Relaxed surfaces of Sr2Zn3In5 (Ibam)

Miller indices refer to the conventional cell with roughly a = 11.9 Å, b = 13.2 Å, c = 6.6 Å. A slab's termination, or an adsorbate's site, needn't be the most stable one. Unless it was free, the lattice is the bulk crystal's, which may come from another functional.

A (101) slab (20 In, 8 Sr and 12 Zn atoms), relaxed in r2SCAN with the first 20 atoms held:
40
Lattice="9.3595 0 0 0.3653 9.3524 0 0 0 25.1899" pbc="T T F"
Zn 7.02 8.962 10.537
In 2.25 4.234 10.554
Zn 1.675 1.611 11.176
Sr 5.259 2.753 11.178
In 8.746 3.99 11.176
In 6.537 6.287 11.176
Sr 0.758 7.426 11.175
In 4.328 8.584 11.176
In 8.39 1.138 11.799
Zn 3.845 5.908 11.815
In 3.202 1.009 13.391
Zn 8.113 5.591 13.375
Zn 0.558 0.537 14.014
In 7.629 2.916 14.014
Sr 1.84 4.074 14.015
In 5.421 5.213 14.014
In 3.212 7.51 14.014
Sr 6.699 8.747 14.012
In 0.348 7.266 14.636
Zn 4.938 2.538 14.653
In 5.248 2.994 7.682
Zn 0.947 7.523 7.971
In 0.558 4.822 8.094
In 5.221 0.148 8.171
Zn 2.599 2.816 8.267
In 7.609 7.315 8.342
Sr 8.554 1.528 8.398
Sr 4.093 6.176 8.382
In 2.331 0.12 8.701
Zn 7.176 4.62 8.826
Zn 4.782 6.88 16.364
In 9.261 2.028 16.489
Sr 3.038 0.619 16.792
In 4.348 4.185 16.848
Sr 7.865 5.324 16.808
Zn 9.359 8.684 16.923
In 6.371 1.999 17.019
In 2.04 6.678 17.095
Zn 1.651 3.977 17.219
In 6.709 8.506 17.508

A (120) slab (40 In, 16 Sr and 24 Zn atoms), relaxed in r2SCAN with the first 40 atoms held:
80
Lattice="6.4651 0 0 0 27.0061 0 0 0 25.4101" pbc="T T F"
In 0 11.721 10.545
Zn 0 25.303 10.617
Zn 0 5.076 10.667
In 0 18.597 10.772
In 1.616 0.49 11.232
In 4.849 0.49 11.232
Sr 3.233 3.877 11.247
Sr 3.233 17.375 11.25
In 1.616 7.269 11.283
In 4.849 7.269 11.283
Sr 3.233 10.661 11.318
In 1.616 14.048 11.333
In 4.849 14.048 11.333
Zn 1.616 20.772 11.283
Zn 4.849 20.772 11.283
Sr 3.233 24.169 11.316
In 0 22.946 11.793
Zn 0 9.461 11.898
Zn 0 16.24 11.948
In 0 2.816 12.02
In 3.233 20.031 13.39
Zn 3.233 6.607 13.462
Zn 3.233 13.386 13.512
In 3.233 26.907 13.617
Zn 1.616 2.076 14.128
Zn 4.849 2.076 14.128
In 1.616 8.8 14.077
In 4.849 8.8 14.077
Sr 0 12.187 14.092
In 1.616 15.579 14.128
In 4.849 15.579 14.128
Sr 0 25.685 14.094
Sr 0 5.473 14.161
Sr 0 18.971 14.163
In 1.616 22.358 14.178
In 4.849 22.358 14.178
In 3.233 4.25 14.638
Zn 3.233 17.771 14.743
Zn 3.233 24.55 14.793
In 3.233 11.126 14.865
In 3.233 3.634 7.743
In 3.233 10.681 7.859
Zn 3.233 17.028 7.991
Zn 3.233 23.926 8.106
Zn 1.263 12.483 8.238
Zn 5.202 12.483 8.238
In 1.5 19.128 8.23
In 4.965 19.128 8.23
In 1.514 5.874 8.392
In 4.951 5.874 8.392
Sr 0 9.142 8.411
In 1.534 26.047 8.36
In 4.931 26.047 8.36
Sr 0 2.404 8.483
Sr 0 15.795 8.543
Sr 0 22.565 8.478
In 3.233 14.358 8.617
Zn 3.233 1.184 8.903
Zn 3.233 8.047 8.956
In 3.233 21.374 8.996
In 0 1.473 16.414
Zn 0 14.801 16.454
Zn 0 21.663 16.507
In 0 8.49 16.793
Sr 3.233 0.283 16.932
Sr 3.233 7.053 16.867
Sr 3.233 20.444 16.927
Sr 3.233 13.705 17
In 1.719 16.974 17.018
In 4.746 16.974 17.018
In 1.698 23.806 17.051
In 4.767 23.806 17.051
In 1.732 3.719 17.18
In 4.733 3.719 17.18
Zn 1.97 10.364 17.172
Zn 4.495 10.364 17.172
Zn 0 25.928 17.304
Zn 0 5.82 17.42
In 0 12.166 17.551
In 0 19.213 17.667

A (021) slab (50 In, 20 Sr and 30 Zn atoms), relaxed in r2SCAN:
100
Lattice="11.8424 0 0 0 18.318 0 0 0 24.742" pbc="T T F"
In 5.983 3.524 7.494
In 1.631 5.803 7.451
In 11.781 12.683 7.494
In 4.29 14.962 7.451
In 11.762 3.401 7.646
In 6.002 12.56 7.646
In 4.346 1.13 7.678
Zn 4.331 5.756 7.716
In 5.911 8.075 7.71
In 1.575 10.289 7.678
Zn 1.59 14.915 7.716
In 0.01 17.234 7.71
Zn 1.627 1.19 7.819
Zn 4.294 10.349 7.819
Sr 8.9 1.22 7.856
Sr 8.893 5.684 7.903
Sr 8.863 10.379 7.856
Sr 8.871 14.843 7.903
Zn 0.155 8.027 8.003
Zn 5.766 17.186 8.003
Zn 5.889 1.156 10.029
Zn 10.214 3.448 10.032
Sr 2.984 3.48 9.981
In 0.074 5.656 10.045
In 5.9 5.792 9.996
Zn 7.517 8.058 9.988
In 10.172 8.098 9.972
Zn 0.032 10.315 10.029
Sr 2.937 12.64 9.981
Zn 7.549 12.607 10.032
In 5.847 14.815 10.045
In 0.022 14.951 9.996
Zn 10.247 17.217 9.988
In 7.592 17.257 9.972
In 11.835 1.182 10.068
In 7.511 3.354 10.088
Sr 2.98 8.021 10.067
In 5.928 10.341 10.068
In 10.252 12.513 10.088
Sr 2.941 17.18 10.067
In 4.275 1.259 12.272
Sr 8.863 5.746 12.341
In 5.956 8.097 12.336
In 1.646 10.418 12.272
Sr 8.901 14.905 12.341
In 11.808 17.256 12.336
Zn 1.619 1.193 12.352
Sr 8.863 1.163 12.401
Zn 5.956 3.455 12.371
In 11.805 3.455 12.371
Zn 1.619 5.716 12.39
In 11.808 7.971 12.406
Sr 8.901 10.322 12.401
Zn 4.302 10.352 12.352
In 5.958 12.614 12.371
Zn 11.808 12.614 12.371
Zn 4.302 14.875 12.39
In 5.956 17.13 12.406
In 4.275 5.651 12.47
In 1.646 14.81 12.47
In 5.9 1.117 14.746
In 0.074 1.253 14.697
Zn 10.214 3.462 14.71
In 7.511 3.556 14.654
In 11.835 5.727 14.674
Zn 5.889 5.753 14.713
Sr 2.941 8.048 14.675
In 0.022 10.276 14.746
In 5.847 10.412 14.697
Zn 7.549 12.621 14.71
In 10.252 12.715 14.654
Zn 0.032 14.912 14.713
In 5.928 14.886 14.674
Sr 2.98 17.207 14.675
Sr 2.984 3.429 14.761
In 7.592 7.971 14.77
Zn 10.247 8.01 14.754
Sr 2.937 12.588 14.761
In 10.172 17.13 14.77
Zn 7.517 17.17 14.754
Zn 5.766 8.042 16.739
Zn 0.155 17.201 16.739
Sr 8.893 1.225 16.839
Sr 8.871 10.384 16.839
Zn 1.627 5.719 16.923
Sr 8.9 5.689 16.886
Sr 8.863 14.848 16.886
Zn 4.294 14.879 16.923
Zn 4.331 1.153 17.026
In 0.01 7.994 17.032
Zn 1.59 10.312 17.026
In 5.911 17.153 17.032
In 11.762 3.508 17.096
In 4.346 5.779 17.064
In 6.002 12.668 17.096
In 1.575 14.938 17.064
In 5.983 3.385 17.248
In 11.781 12.544 17.248
In 1.631 1.106 17.291
In 4.29 10.265 17.291

A (130) slab (30 In, 12 Sr and 18 Zn atoms), relaxed in r2SCAN with the first 23 atoms held:
60
Lattice="6.4651 0 0 3.2325 18.9112 0 0 0 27.4577" pbc="T T F"
In 6.465 2.073 11.632
In 1.616 6.655 11.763
In 4.849 6.655 11.763
Zn 6.465 11.275 11.894
Sr 3.233 10.001 12.286
In 4.849 13.349 12.832
In 8.081 13.349 12.832
In 6.465 17.862 12.773
In 6.465 8.837 12.892
Sr 3.233 16.698 13.378
Zn 6.465 15.424 13.771
In 1.616 1.132 13.902
In 4.849 1.132 13.902
In 3.233 5.715 14.032
Sr 6.465 4.434 14.32
Zn 3.233 3.207 14.84
Zn 1.616 7.788 14.863
Zn 4.849 7.788 14.863
Zn 3.233 12.368 14.887
Sr 6.465 11.141 15.407
In 3.233 9.861 15.695
In 4.849 14.443 15.825
In 8.081 14.443 15.825
In 4.872 17.928 7.767
In 8.07 17.928 7.764
Zn 3.235 3.894 8.142
Sr 6.47 2.422 8.285
In 3.237 1.329 8.513
In 1.478 5.794 8.744
In 4.993 5.788 8.745
In 3.235 10.302 8.763
Sr 6.464 9.033 9.348
Zn 3.234 7.753 9.617
In 4.966 12.375 9.76
In 7.967 12.373 9.764
In 3.237 16.902 9.978
Sr 6.468 15.598 10.22
Zn 1.792 0.09 10.638
Zn 4.677 0.085 10.64
Zn 3.233 14.334 10.703
Zn 6.464 4.603 10.922
Sr 3.233 3.361 11.426
Zn 6.467 0.266 15.969
Sr 6.466 17.776 16.19
In 3.234 16.67 16.752
In 1.661 2.246 17.045
In 4.811 2.247 17.046
In 6.469 6.889 17.007
Sr 3.235 5.611 17.376
Zn 6.472 4.299 17.593
In 1.743 8.957 18.139
In 4.729 8.957 18.144
Sr 3.234 12.293 18.305
In 6.468 13.687 18.433
Zn 6.468 10.984 18.672
Zn 3.236 0.848 18.804
Zn 4.521 15.568 18.922
Zn 8.418 15.567 18.926
Sr 3.236 18.768 19.323
In 6.469 17.217 19.761
